Relaxed structures from a DFT study of SF6 adsorbed on bare cubic TaN(100), distorted

They can include metastable forms and reference structures, such as a clean host or a free molecule. Learned potentials proposed many of the starting structures, and made any amorphous part.

A slab (F6N48STa48), relaxed in r2SCAN+rVV10 with the first 32 atoms held:
103
Lattice="12.4087 0 0 0 12.4087 0 0 0 26" pbc="T T F"
N 0 0 5
N 3.102 0 5
N 6.204 0 5
N 9.306 0 5
Ta 1.551 1.551 5
Ta 4.653 1.551 5
Ta 7.755 1.551 5
Ta 10.858 1.551 5
N 0 3.102 5
N 3.102 3.102 5
N 6.204 3.102 5
N 9.306 3.102 5
Ta 1.551 4.653 5
Ta 4.653 4.653 5
Ta 7.755 4.653 5
Ta 10.858 4.653 5
N 0 6.204 5
N 3.102 6.204 5
N 6.204 6.204 5
N 9.306 6.204 5
Ta 1.551 7.755 5
Ta 4.653 7.755 5
Ta 7.755 7.755 5
Ta 10.858 7.755 5
N 0 9.306 5
N 3.102 9.306 5
N 6.204 9.306 5
N 9.306 9.306 5
Ta 1.551 10.858 5
Ta 4.653 10.858 5
Ta 7.755 10.858 5
Ta 10.858 10.858 5
Ta 2.903 0.006 7.134
N 4.63 1.356 7.106
N 10.85 1.393 7.13
N 7.771 1.73 7.116
N 1.567 1.751 7.113
Ta 3.296 3.099 7.136
Ta 9.469 3.113 7.116
N 1.568 4.468 7.117
N 7.752 4.477 7.143
N 4.605 4.832 7.111
N 10.852 4.838 7.131
Ta 2.903 6.213 7.129
Ta 9.134 6.197 7.113
N 4.606 7.588 7.103
N 10.831 7.581 7.136
N 7.757 7.927 7.13
N 1.574 7.963 7.116
Ta 3.302 9.329 7.144
Ta 9.459 9.319 7.12
N 1.561 10.668 7.106
N 7.76 10.691 7.132
N 10.859 11.032 7.103
N 4.632 11.067 7.114
Ta 9.148 12.406 7.117
Ta 0.131 0.01 7.23
Ta 6.064 3.101 7.212
Ta 0.132 6.214 7.227
Ta 6.285 6.202 7.225
Ta 6.068 9.326 7.213
Ta 12.276 3.093 7.272
Ta 12.27 9.316 7.261
Ta 6.334 12.397 7.261
Ta 1.448 1.543 9.209
Ta 7.638 1.468 9.206
Ta 4.711 1.583 9.197
Ta 10.943 4.57 9.22
Ta 1.472 4.671 9.214
Ta 4.761 4.723 9.225
Ta 7.625 4.753 9.242
Ta 7.633 7.638 9.232
Ta 1.48 7.711 9.206
Ta 4.76 7.676 9.218
Ta 10.959 7.816 9.221
Ta 1.473 10.87 9.197
Ta 4.745 10.852 9.207
N 9.309 0.01 9.301
N 9.273 3.126 9.32
N 9.292 9.276 9.317
Ta 10.949 10.745 9.301
N 3.06 0.006 9.389
Ta 10.925 1.639 9.359
N 3.126 3.119 9.37
N 3.079 6.197 9.424
N 9.297 6.199 9.363
N 3.135 9.296 9.359
Ta 7.649 10.948 9.369
N 6.219 9.277 9.536
N 12.378 12.403 9.524
N 6.228 3.111 9.588
N 12.364 6.196 9.63
N 0.112 9.263 9.64
N 6.09 0.047 9.674
N 0.09 3.137 9.686
N 6.177 6.205 9.904
F 10.689 1.593 11.327
F 7.827 11.001 11.337
F 10.896 10.686 11.372
S 9.752 12.034 12.464
F 11.07 12.33 13.229
F 9.401 10.798 13.335
F 8.889 0.609 13.359

A slab (F6N48STa48), relaxed in r2SCAN+rVV10 with the first 32 atoms held:
103
Lattice="12.4087 0 0 0 12.4087 0 0 0 26" pbc="T T F"
N 0 0 5
N 3.102 0 5
N 6.204 0 5
N 9.306 0 5
Ta 1.551 1.551 5
Ta 4.653 1.551 5
Ta 7.755 1.551 5
Ta 10.858 1.551 5
N 0 3.102 5
N 3.102 3.102 5
N 6.204 3.102 5
N 9.306 3.102 5
Ta 1.551 4.653 5
Ta 4.653 4.653 5
Ta 7.755 4.653 5
Ta 10.858 4.653 5
N 0 6.204 5
N 3.102 6.204 5
N 6.204 6.204 5
N 9.306 6.204 5
Ta 1.551 7.755 5
Ta 4.653 7.755 5
Ta 7.755 7.755 5
Ta 10.858 7.755 5
N 0 9.306 5
N 3.102 9.306 5
N 6.204 9.306 5
N 9.306 9.306 5
Ta 1.551 10.858 5
Ta 4.653 10.858 5
Ta 7.755 10.858 5
Ta 10.858 10.858 5
N 4.617 1.377 7.104
N 10.84 1.375 7.128
N 1.575 1.747 7.106
N 7.75 1.724 7.135
Ta 3.306 3.111 7.136
Ta 9.458 3.113 7.114
N 1.565 4.451 7.106
N 7.76 4.5 7.126
N 10.867 4.812 7.124
N 4.629 4.862 7.098
Ta 2.892 6.205 7.129
Ta 9.158 6.202 7.118
N 4.629 7.545 7.097
N 10.867 7.596 7.121
N 7.762 7.909 7.123
N 1.561 7.957 7.107
Ta 3.304 9.296 7.137
Ta 9.458 9.297 7.114
N 1.573 10.661 7.107
N 7.748 10.682 7.134
N 4.616 11.029 7.104
N 10.843 11.034 7.13
Ta 2.911 12.407 7.143
Ta 9.14 12.407 7.108
Ta 0.142 0 7.219
Ta 6.296 -0.001 7.228
Ta 6.062 3.127 7.196
Ta 0.137 6.202 7.214
Ta 6.061 9.282 7.196
Ta 12.267 3.114 7.268
Ta 6.35 6.204 7.292
Ta 12.267 9.294 7.27
Ta 4.753 1.449 9.214
Ta 7.625 1.433 9.235
Ta 1.49 1.527 9.199
Ta 10.953 1.639 9.215
Ta 4.734 4.632 9.191
Ta 1.462 4.654 9.197
Ta 1.463 7.76 9.197
Ta 4.731 7.771 9.19
Ta 10.952 10.773 9.217
Ta 1.488 10.882 9.201
Ta 4.753 10.957 9.215
Ta 7.626 10.972 9.234
N 9.286 3.075 9.305
N 9.342 6.203 9.3
N 9.286 9.335 9.305
N 9.296 0 9.358
N 3.139 3.091 9.36
Ta 10.943 4.558 9.426
Ta 7.687 4.745 9.424
N 3.057 6.204 9.374
Ta 7.682 7.663 9.409
Ta 10.945 7.853 9.404
N 3.138 9.317 9.362
N 3.073 0 9.452
N 6.207 3.067 9.488
N 12.389 6.205 9.486
N 6.205 9.339 9.488
N 12.369 0.001 9.596
N 6.073 6.202 9.638
N 0.119 3.051 9.651
N 0.116 9.359 9.655
N 6.181 12.407 9.917
F 10.862 4.522 11.308
F 7.761 4.654 11.304
F 7.757 7.759 11.301
F 10.86 7.884 11.309
S 9.543 6.703 13.282
F 11.024 6.354 13.808
F 8.729 5.919 14.432

A slab (F6N48STa48), relaxed in r2SCAN+rVV10 with the first 32 atoms held:
103
Lattice="12.4087 0 0 0 12.4087 0 0 0 26" pbc="T T F"
N 0 0 5
N 3.102 0 5
N 6.204 0 5
N 9.306 0 5
Ta 1.551 1.551 5
Ta 4.653 1.551 5
Ta 7.755 1.551 5
Ta 10.858 1.551 5
N 0 3.102 5
N 3.102 3.102 5
N 6.204 3.102 5
N 9.306 3.102 5
Ta 1.551 4.653 5
Ta 4.653 4.653 5
Ta 7.755 4.653 5
Ta 10.858 4.653 5
N 0 6.204 5
N 3.102 6.204 5
N 6.204 6.204 5
N 9.306 6.204 5
Ta 1.551 7.755 5
Ta 4.653 7.755 5
Ta 7.755 7.755 5
Ta 10.858 7.755 5
N 0 9.306 5
N 3.102 9.306 5
N 6.204 9.306 5
N 9.306 9.306 5
Ta 1.551 10.858 5
Ta 4.653 10.858 5
Ta 7.755 10.858 5
Ta 10.858 10.858 5
Ta 9.148 0.003 7.117
N 4.632 1.341 7.114
N 10.86 1.377 7.103
N 1.561 1.741 7.106
N 7.76 1.718 7.133
Ta 3.303 3.08 7.145
Ta 9.458 3.091 7.12
N 1.574 4.446 7.115
N 7.757 4.483 7.13
N 4.605 4.821 7.104
N 10.832 4.828 7.137
Ta 2.903 6.195 7.13
Ta 9.136 6.213 7.112
N 4.604 7.577 7.11
N 10.853 7.571 7.131
N 1.569 7.942 7.117
N 7.752 7.932 7.144
Ta 3.297 9.311 7.137
Ta 9.468 9.296 7.116
N 1.567 10.658 7.112
N 7.77 10.68 7.117
N 10.85 11.016 7.131
N 4.63 11.053 7.106
Ta 2.902 12.403 7.135
Ta 6.068 3.083 7.212
Ta 0.133 6.195 7.226
Ta 6.285 6.207 7.225
Ta 6.063 9.308 7.211
Ta 0.131 12.398 7.228
Ta 6.334 0.012 7.262
Ta 12.271 3.093 7.261
Ta 12.276 9.316 7.272
Ta 1.474 1.541 9.197
Ta 4.746 1.555 9.207
Ta 10.959 4.592 9.221
Ta 1.481 4.697 9.206
Ta 4.761 4.736 9.218
Ta 7.632 4.772 9.232
Ta 1.471 7.739 9.213
Ta 4.762 7.684 9.225
Ta 7.624 7.656 9.242
Ta 10.943 7.842 9.22
Ta 4.712 10.829 9.197
Ta 1.449 10.865 9.208
Ta 7.639 10.943 9.206
Ta 10.951 1.666 9.3
N 9.293 3.134 9.317
N 9.273 9.284 9.32
N 9.31 12.4 9.301
Ta 7.65 1.46 9.37
N 3.136 3.114 9.358
N 3.079 6.213 9.424
N 9.297 6.21 9.362
N 3.126 9.291 9.37
Ta 10.927 10.77 9.361
N 3.061 12.404 9.39
N 12.379 0.007 9.522
N 6.219 3.132 9.533
N 0.113 3.147 9.641
N 12.364 6.213 9.627
N 6.228 9.299 9.585
N 0.091 9.273 9.689
N 6.092 12.362 9.677
N 6.178 6.205 9.909
F 7.83 1.412 11.338
F 10.691 10.819 11.328
F 10.901 1.726 11.372
S 9.757 0.386 12.468
F 11.077 0.09 13.23
F 9.411 1.627 13.334
F 8.896 11.817 13.371

A slab (F6N48STa48), relaxed in r2SCAN+rVV10 with the first 32 atoms held:
103
Lattice="12.4087 0 0 0 12.4087 0 0 0 26" pbc="T T F"
N 0 0 5
N 3.102 0 5
N 6.204 0 5
N 9.306 0 5
Ta 1.551 1.551 5
Ta 4.653 1.551 5
Ta 7.755 1.551 5
Ta 10.858 1.551 5
N 0 3.102 5
N 3.102 3.102 5
N 6.204 3.102 5
N 9.306 3.102 5
Ta 1.551 4.653 5
Ta 4.653 4.653 5
Ta 7.755 4.653 5
Ta 10.858 4.653 5
N 0 6.204 5
N 3.102 6.204 5
N 6.204 6.204 5
N 9.306 6.204 5
Ta 1.551 7.755 5
Ta 4.653 7.755 5
Ta 7.755 7.755 5
Ta 10.858 7.755 5
N 0 9.306 5
N 3.102 9.306 5
N 6.204 9.306 5
N 9.306 9.306 5
Ta 1.551 10.858 5
Ta 4.653 10.858 5
Ta 7.755 10.858 5
Ta 10.858 10.858 5
N 4.582 1.379 7.109
N 10.841 1.391 7.123
N 7.783 1.708 7.146
N 1.573 1.764 7.096
Ta 3.301 3.136 7.149
Ta 9.453 3.121 7.117
N 1.556 4.472 7.116
N 7.743 4.471 7.111
N 10.863 4.842 7.133
N 4.669 4.85 7.076
Ta 9.159 6.191 7.12
N 4.654 7.552 7.097
N 10.827 7.605 7.135
N 1.613 7.932 7.095
N 7.771 7.934 7.122
Ta 9.447 9.344 7.112
N 1.602 10.676 7.103
N 7.742 10.693 7.145
N 4.592 11.046 7.101
N 10.874 11.038 7.148
Ta 9.17 12.386 7.11
Ta 0.147 0.012 7.206
Ta 2.876 0.017 7.152
Ta 6.278 0.002 7.23
Ta 6.042 3.095 7.208
Ta 0.165 6.212 7.184
Ta 2.912 6.186 7.153
Ta 3.332 9.287 7.15
Ta 6.044 9.301 7.207
Ta 12.33 9.314 7.226
Ta 12.31 3.127 7.271
Ta 6.316 6.207 7.288
Ta 7.625 1.427 9.244
Ta 4.782 1.454 9.224
Ta 1.462 1.563 9.204
Ta 10.938 1.643 9.221
Ta 10.974 4.56 9.229
Ta 7.694 4.745 9.211
Ta 7.663 7.676 9.215
Ta 1.407 7.858 9.212
Ta 10.975 7.885 9.232
Ta 1.428 10.785 9.224
Ta 10.981 10.754 9.245
Ta 4.77 10.936 9.222
Ta 7.635 10.971 9.242
N 3.122 3.061 9.329
Ta 4.734 4.626 9.28
N 3.071 6.223 9.3
Ta 4.715 7.735 9.335
N 3.104 9.339 9.336
N 9.305 0 9.358
N 9.311 3.102 9.364
Ta 1.458 4.626 9.36
N 9.309 6.22 9.367
N 9.311 9.321 9.355
N 3.068 12.399 9.376
N 6.275 3.07 9.511
N 12.351 6.235 9.496
N 6.263 9.329 9.534
N 12.362 0.003 9.568
N 6.199 6.19 9.646
N 0.009 3.052 9.74
N 0.013 9.317 9.933
N 6.188 12.399 9.94
F 4.677 4.49 11.348
F 1.623 4.779 11.319
F 4.487 7.772 11.307
S 3.569 5.836 12.464
F 4.905 6.108 13.208
F 3.212 4.598 13.331
F 2.739 6.825 13.385

A slab (F6N48STa48), relaxed in r2SCAN+rVV10 with the first 32 atoms held:
103
Lattice="12.4087 0 0 0 12.4087 0 0 0 26" pbc="T T F"
N 0 0 5
N 3.102 0 5
N 6.204 0 5
N 9.306 0 5
Ta 1.551 1.551 5
Ta 4.653 1.551 5
Ta 7.755 1.551 5
Ta 10.858 1.551 5
N 0 3.102 5
N 3.102 3.102 5
N 6.204 3.102 5
N 9.306 3.102 5
Ta 1.551 4.653 5
Ta 4.653 4.653 5
Ta 7.755 4.653 5
Ta 10.858 4.653 5
N 0 6.204 5
N 3.102 6.204 5
N 6.204 6.204 5
N 9.306 6.204 5
Ta 1.551 7.755 5
Ta 4.653 7.755 5
Ta 7.755 7.755 5
Ta 10.858 7.755 5
N 0 9.306 5
N 3.102 9.306 5
N 6.204 9.306 5
N 9.306 9.306 5
Ta 1.551 10.858 5
Ta 4.653 10.858 5
Ta 7.755 10.858 5
Ta 10.858 10.858 5
Ta 2.886 0.023 7.147
N 4.602 1.377 7.104
N 10.835 1.399 7.138
N 7.758 1.716 7.123
N 1.562 1.77 7.105
Ta 3.302 3.122 7.142
Ta 9.454 3.128 7.123
N 1.555 4.458 7.101
N 7.74 4.488 7.133
N 10.871 4.829 7.101
N 4.638 4.856 7.114
Ta 2.902 6.198 7.139
Ta 9.156 6.185 7.117
N 4.634 7.556 7.104
N 10.847 7.591 7.14
N 1.602 7.94 7.104
N 7.772 7.922 7.134
Ta 3.313 9.3 7.148
Ta 9.457 9.318 7.112
N 1.599 10.683 7.101
N 4.593 11.045 7.104
N 10.86 11.036 7.139
Ta 9.156 12.402 7.108
Ta 0.133 0.026 7.215
Ta 6.054 3.112 7.194
Ta 0.149 6.205 7.2
Ta 6.065 9.304 7.208
Ta 12.321 9.309 7.227
N 7.76 10.681 7.156
Ta 6.284 12.399 7.222
Ta 12.258 3.106 7.294
Ta 6.333 6.189 7.279
Ta 4.759 1.447 9.213
Ta 7.611 1.411 9.227
Ta 1.469 1.523 9.2
Ta 1.474 4.673 9.194
Ta 4.756 4.663 9.208
Ta 7.659 7.648 9.225
Ta 1.438 7.849 9.217
Ta 4.723 7.764 9.203
Ta 10.992 7.877 9.241
Ta 10.978 10.741 9.239
Ta 1.44 10.772 9.221
Ta 4.761 10.931 9.225
N 3.143 3.094 9.349
N 9.264 3.097 9.3
Ta 10.939 4.563 9.297
N 9.322 6.226 9.316
Ta 7.618 10.955 9.251
N 9.281 12.39 9.327
Ta 10.926 1.643 9.367
Ta 7.66 4.734 9.37
N 3.063 6.217 9.371
N 3.135 9.319 9.398
N 9.312 9.303 9.353
N 3.064 12.391 9.4
N 6.207 3.064 9.496
N 12.398 6.236 9.51
N 12.382 12.383 9.535
N 0.124 3.1 9.645
N 6.237 9.304 9.572
N 6.103 6.248 9.712
N 0.025 9.313 9.923
N 6.174 12.395 9.931
F 10.684 1.61 11.327
F 7.803 4.627 11.332
F 10.891 4.69 11.367
S 9.683 3.51 12.526
F 10.979 3.185 13.315
F 9.398 4.811 13.323
F 8.775 2.619 13.48

A slab (F6N48STa48), relaxed in r2SCAN+rVV10 with the first 32 atoms held:
103
Lattice="12.4087 0 0 0 12.4087 0 0 0 26" pbc="T T F"
N 0 0 5
N 3.102 0 5
N 6.204 0 5
N 9.306 0 5
Ta 1.551 1.551 5
Ta 4.653 1.551 5
Ta 7.755 1.551 5
Ta 10.858 1.551 5
N 0 3.102 5
N 3.102 3.102 5
N 6.204 3.102 5
N 9.306 3.102 5
Ta 1.551 4.653 5
Ta 4.653 4.653 5
Ta 7.755 4.653 5
Ta 10.858 4.653 5
N 0 6.204 5
N 3.102 6.204 5
N 6.204 6.204 5
N 9.306 6.204 5
Ta 1.551 7.755 5
Ta 4.653 7.755 5
Ta 7.755 7.755 5
Ta 10.858 7.755 5
N 0 9.306 5
N 3.102 9.306 5
N 6.204 9.306 5
N 9.306 9.306 5
Ta 1.551 10.858 5
Ta 4.653 10.858 5
Ta 7.755 10.858 5
Ta 10.858 10.858 5
N 4.689 4.839 7.046
Ta 2.94 0.014 7.107
Ta 9.104 0.023 7.136
N 4.631 1.408 7.13
N 10.804 1.396 7.106
N 1.545 1.733 7.114
N 7.756 1.773 7.099
Ta 3.252 3.147 7.143
Ta 9.485 3.14 7.138
N 1.534 4.496 7.141
N 7.736 4.482 7.132
N 10.833 4.87 7.105
Ta 2.955 6.186 7.122
Ta 9.085 6.205 7.129
N 4.626 7.605 7.135
N 10.828 7.572 7.099
N 1.571 7.926 7.116
N 7.799 7.976 7.115
Ta 3.266 9.328 7.112
Ta 9.514 9.319 7.135
N 7.768 10.678 7.107
N 4.656 11.049 7.122
N 10.812 11.052 7.107
Ta 0.08 -0.001 7.219
Ta 6.336 0.031 7.229
Ta 12.259 3.126 7.205
Ta 6.347 6.232 7.198
Ta 12.273 9.309 7.203
N 1.556 10.694 7.156
Ta 6.048 3.127 7.307
Ta 0.125 6.196 7.266
Ta 6.067 9.294 7.269
Ta 1.427 1.431 9.22
Ta 7.692 1.488 9.195
Ta 10.964 1.452 9.219
Ta 10.953 4.66 9.198
Ta 1.462 7.653 9.206
Ta 7.647 7.744 9.198
Ta 10.933 7.785 9.191
Ta 4.734 10.736 9.211
Ta 7.71 10.851 9.198
Ta 10.965 10.934 9.22
Ta 1.41 10.955 9.248
N 3.016 3.044 9.303
N 9.346 3.084 9.326
Ta 4.681 4.506 9.311
N 3.103 6.22 9.304
N 9.297 6.243 9.322
N 3.065 9.321 9.313
N 3.077 12.375 9.334
Ta 4.721 1.581 9.376
Ta 7.706 4.645 9.392
Ta 1.437 4.72 9.397
Ta 4.74 7.842 9.421
N 9.343 9.318 9.37
N 9.284 12.395 9.441
N 12.401 3.062 9.517
N 6.142 6.183 9.454
N 6.316 3.056 9.571
N 0.031 9.316 9.576
N 6.187 12.359 9.553
N 12.306 6.255 9.685
N 6.319 9.35 9.67
N 12.384 12.406 9.914
F 4.547 1.567 11.3
F 1.643 4.693 11.308
F 7.919 4.743 11.28
F 4.584 7.909 11.311
S 4.28 4.092 11.819
F 4.158 5.562 12.417
F 5.695 3.781 12.48

A slab (F6N48STa48), relaxed in rev-vdW-DF2 with the first 32 atoms held:
103
Lattice="12.4534 0 0 0 12.4534 0 0 0 26.0936" pbc="T T F"
N 0 0 5.018
N 3.113 0 5.018
N 6.226 0 5.018
N 9.339 0 5.018
Ta 1.557 1.557 5.018
Ta 4.67 1.557 5.018
Ta 7.783 1.557 5.018
Ta 10.897 1.557 5.018
N 0 3.113 5.018
N 3.113 3.113 5.018
N 6.226 3.113 5.018
N 9.339 3.113 5.018
Ta 1.557 4.67 5.018
Ta 4.67 4.67 5.018
Ta 7.783 4.67 5.018
Ta 10.897 4.67 5.018
N 0 6.226 5.018
N 3.113 6.226 5.018
N 6.226 6.226 5.018
N 9.339 6.226 5.018
Ta 1.557 7.783 5.018
Ta 4.67 7.783 5.018
Ta 7.783 7.783 5.018
Ta 10.897 7.783 5.018
N 0 9.339 5.018
N 3.113 9.339 5.018
N 6.226 9.339 5.018
N 9.339 9.339 5.018
Ta 1.557 10.897 5.018
Ta 4.67 10.897 5.018
Ta 7.783 10.897 5.018
Ta 10.897 10.897 5.018
N 4.658 1.405 7.146
N 10.867 1.404 7.147
N 1.561 1.741 7.14
N 7.786 1.754 7.139
N 7.766 4.505 7.149
N 4.695 4.853 7.077
N 10.885 4.869 7.138
N 10.877 7.613 7.144
N 1.575 7.956 7.146
N 7.813 7.982 7.149
N 7.787 10.726 7.146
N 4.668 11.077 7.149
N 10.88 11.085 7.148
Ta 0.103 0.007 7.247
Ta 2.962 0.016 7.155
Ta 9.169 0.011 7.167
Ta 3.275 3.144 7.187
Ta 9.496 3.143 7.169
Ta 12.328 3.135 7.242
N 1.554 4.514 7.157
Ta 2.969 6.216 7.167
Ta 6.359 6.24 7.238
Ta 9.151 6.221 7.163
N 4.655 7.627 7.156
Ta 3.279 9.347 7.153
Ta 12.332 9.344 7.239
Ta 9.515 9.356 7.165
N 1.567 10.737 7.173
Ta 6.346 0.024 7.255
Ta 6.074 3.133 7.29
Ta 0.134 6.221 7.264
Ta 6.09 9.329 7.275
Ta 1.467 1.467 9.25
Ta 7.733 1.494 9.242
Ta 10.976 4.657 9.241
Ta 1.475 7.723 9.245
Ta 7.703 7.771 9.242
Ta 10.964 7.825 9.244
Ta 7.754 10.903 9.25
Ta 10.972 1.514 9.257
Ta 4.747 10.813 9.25
Ta 10.975 10.915 9.257
Ta 1.452 10.953 9.273
Ta 4.73 1.551 9.404
N 3.042 3.061 9.36
N 9.381 3.09 9.395
Ta 4.692 4.553 9.351
Ta 1.46 4.712 9.424
Ta 7.759 4.682 9.425
N 3.112 6.251 9.355
N 9.349 6.265 9.376
Ta 4.744 7.85 9.448
N 9.37 9.346 9.444
N 3.079 9.361 9.371
N 3.095 12.417 9.397
N 6.32 3.073 9.543
N 6.179 6.214 9.497
N 9.332 12.442 9.482
N 12.448 3.074 9.575
N 12.372 6.265 9.649
N 0.027 9.348 9.642
N 6.322 9.376 9.645
N 6.229 12.404 9.598
N 12.419 12.448 9.773
F 4.582 1.559 11.342
F 7.949 4.756 11.327
F 1.626 4.707 11.351
F 4.615 7.945 11.352
S 4.291 4.116 11.852
F 5.72 3.809 12.543
F 4.146 5.59 12.494

A slab (F6N48STa48), relaxed in vdW-DF2 with the first 32 atoms held:
103
Lattice="12.7711 0 0 0 12.7711 0 0 0 26.7592" pbc="T T F"
N 0 0 5.146
N 3.193 0 5.146
N 6.385 0 5.146
N 9.578 0 5.146
Ta 1.596 1.596 5.146
Ta 4.789 1.596 5.146
Ta 7.981 1.596 5.146
Ta 11.175 1.596 5.146
N 0 3.193 5.146
N 3.193 3.193 5.146
N 6.385 3.193 5.146
N 9.578 3.193 5.146
Ta 1.596 4.789 5.146
Ta 4.789 4.789 5.146
Ta 7.981 4.789 5.146
Ta 11.175 4.789 5.146
N 0 6.385 5.146
N 3.193 6.385 5.146
N 6.385 6.385 5.146
N 9.578 6.385 5.146
Ta 1.596 7.981 5.146
Ta 4.789 7.981 5.146
Ta 7.981 7.981 5.146
Ta 11.175 7.981 5.146
N 0 9.578 5.146
N 3.193 9.578 5.146
N 6.385 9.578 5.146
N 9.578 9.578 5.146
Ta 1.596 11.175 5.146
Ta 4.789 11.175 5.146
Ta 7.981 11.175 5.146
Ta 11.175 11.175 5.146
N 4.924 4.92 7.235
N 11.078 1.42 7.346
N 4.737 1.52 7.331
N 1.628 1.669 7.324
N 7.962 1.841 7.323
N 11.103 7.775 7.306
N 4.74 7.93 7.322
N 1.621 8.049 7.341
N 8.053 8.184 7.314
Ta 3.235 9.729 7.34
N 8.009 11.004 7.328
N 11.097 11.351 7.336
Ta 3.143 12.614 7.325
Ta 6.554 0.041 7.424
Ta 9.328 0.039 7.356
Ta 9.764 3.204 7.356
Ta 12.559 3.169 7.374
Ta 3.242 3.368 7.386
N 7.941 4.614 7.378
N 1.463 4.681 7.359
N 11.12 4.949 7.357
Ta 3.148 6.23 7.35
Ta 6.573 6.436 7.377
Ta 9.322 6.377 7.351
Ta 12.577 9.545 7.41
Ta 9.813 9.572 7.359
N 1.475 11.042 7.412
N 4.906 11.286 7.369
Ta 0.03 6.364 7.542
Ta 0.012 12.756 7.507
Ta 6.255 3.215 7.611
Ta 6.322 9.533 7.557
Ta 1.423 1.453 9.514
Ta 7.874 1.509 9.503
N 9.571 3.211 9.534
Ta 1.451 7.824 9.535
Ta 11.279 7.908 9.535
Ta 7.871 11.046 9.545
Ta 11.311 1.452 9.551
N 3.066 3.119 9.562
Ta 4.814 4.631 9.645
Ta 11.339 4.927 9.562
N 3.18 6.422 9.578
N 9.569 6.392 9.556
Ta 7.788 8.071 9.559
N 3.185 9.579 9.564
N 9.573 9.57 9.587
Ta 4.926 10.975 9.57
Ta 1.41 11.329 9.589
Ta 11.294 11.292 9.554
N 3.123 12.761 9.572
Ta 4.824 1.669 9.678
N 12.736 3.185 9.718
Ta 7.941 4.696 9.729
Ta 1.462 4.893 9.749
N 6.332 6.37 9.678
N 9.539 12.761 9.65
Ta 4.859 8.083 9.789
N 0.021 9.584 9.787
N 6.344 12.717 9.771
N 6.492 3.126 9.938
N 12.73 0.001 10.324
N 12.669 6.481 10.273
N 6.487 9.632 10.277
F 4.628 1.572 11.638
F 8.151 4.867 11.648
F 1.706 4.754 11.69
F 4.65 8.061 11.704
S 4.397 4.199 12.228
F 5.873 3.88 12.891
F 4.263 5.706 12.872
